Relaxed crystal structures

VMoC2 (R-3m), relaxed in r2SCAN:
{"group": "R-3m", "cell": {"a": 3.007, "c": 14.78}, "sites": [["Mo", "3a", 0, 0, 0], ["V", "3b", 0, 0, 0.5], ["C", "6c", 0, 0, 0.2457]]}
